Relaxed point defects in Sr11LaFe6Mo6O36 (P1)

Each is one defect in a periodic cell, named by the atoms that it adds and removes. Nearby atoms may have rearranged, and its site needn't be the most stable one. Unless it was free, the lattice is the bulk crystal's, which may come from another functional.

One interstitial Ni atom (Fe12La2Mo12NiO72Sr22, net moment 16 μB), relaxed in r2SCAN+U with the lattice free:
121
Lattice="-2.854 9.3245 0.0036 -11.2053 0.0043 -0.0173 -8.5368 21.0281 14.3956" pbc="T T T"
O -1.642 4.47 0.044
O -11.431 9.228 -0.004
Sr -8.445 9.322 0.009
O -5.841 9.252 0.033
Mo -8.461 5.936 0.631
Mo -2.863 5.95 0.641
Sr -8.444 2.445 1.162
Sr -2.846 2.422 1.159
O -11.065 2.582 1.284
O -5.441 2.591 1.299
O -12.501 6.927 1.337
O -6.881 6.908 1.329
O -9.647 7.361 1.288
O -4.029 7.404 1.264
Fe -11.276 8.435 1.758
Fe -5.675 8.427 1.779
O -8.607 4.981 2.281
O -9.948 9.951 2.338
Sr -11.236 5.045 2.421
O -3.053 5.043 2.357
O -12.803 9.604 2.436
O -4.368 9.98 2.417
Sr -5.675 5.015 2.486
O -7.211 9.559 2.461
Mo -14.09 10.983 3.026
Mo -8.494 10.951 3.014
Sr -14.051 7.641 3.595
Sr -8.466 7.616 3.599
O -9.848 12.356 3.59
O -11.081 7.743 3.694
O -5.465 7.679 3.686
O -7.044 11.994 3.719
O -12.674 12.066 3.695
O -15.383 12.421 3.652
Fe -5.668 13.503 4.174
Fe -11.313 13.553 4.218
Sr -11.375 10.059 4.743
O -12.852 14.691 4.695
O -10.043 15.003 4.721
O -15.555 15.088 4.736
O -14.221 10.032 4.773
O -8.709 10.011 4.781
Sr -5.677 10.068 4.8
O -7.252 14.511 4.846
Mo -14.054 16.077 5.396
Mo -8.504 16.08 5.407
Sr -8.888 12.31 5.879
Sr -14.125 12.727 5.981
O -11.291 12.769 6.085
O -5.563 12.94 6.097
O -12.605 17.07 6.142
O -15.311 17.493 6.135
O -6.963 17.084 6.155
O -9.769 17.482 6.153
Ni -7.053 13.934 6.602
Fe -16.963 18.633 6.618
Fe -11.264 18.564 6.628
O -10.203 10.44 7.136
O -8.554 14.914 7.104
O -12.977 10.846 7.216
O -7.316 10.828 7.157
O -14.112 15.045 7.165
Sr -11.294 15.149 7.201
O -7.374 19.673 7.193
Sr -16.512 15.616 7.373
Mo -11.373 11.771 7.827
Mo -5.698 11.757 7.823
O -6.823 13.378 8.36
Sr -8.538 17.732 8.443
Sr -14.057 17.759 8.447
O -12.408 13.178 8.537
O -16.726 17.901 8.537
O -11.263 17.974 8.546
O -15.277 12.733 8.566
O -9.693 12.705 8.553
Fe -14.101 14.284 9.068
Fe -8.546 14.268 9.079
O -10.019 15.476 9.48
O -12.747 15.838 9.514
O -7.155 15.886 9.547
O -14.377 20.071 9.546
O -8.865 20.119 9.606
O -15.579 15.468 9.658
La -16.922 20.277 9.748
La -11.341 20.269 9.785
Mo -11.311 16.861 10.219
Mo -16.927 16.89 10.263
O -18.15 18.35 10.812
Sr -19.725 22.793 10.839
O -16.72 22.817 10.834
O -11.116 22.791 10.813
O -9.82 17.812 10.897
O -12.56 18.271 10.872
Sr -14.135 22.759 10.896
O -15.436 17.85 10.956
Fe -8.533 19.454 11.437
Fe -14.128 19.424 11.461
O -15.703 20.457 11.934
O -18.473 20.845 11.871
O -12.853 20.816 11.875
O -14.324 25.179 11.912
O -10.121 20.413 12.006
O -20.007 25.248 11.957
Sr -16.949 25.216 11.979
Sr -11.368 25.218 12.022
Fe -16.943 21.904 12.609
Fe -11.331 21.883 12.633
O -18.218 23.377 13.214
O -12.606 23.354 13.228
Sr -19.801 27.952 13.232
O -15.391 22.959 13.348
O -9.795 22.963 13.337
O -11.224 27.835 13.342
O -16.854 27.89 13.348
Sr -14.218 27.935 13.267
Mo -19.787 24.423 13.811
Mo -14.17 24.416 13.811
O -18.577 25.943 14.336
Sr -19.716 21.04 14.368
O -15.768 25.522 14.354
O -12.963 25.934 14.35
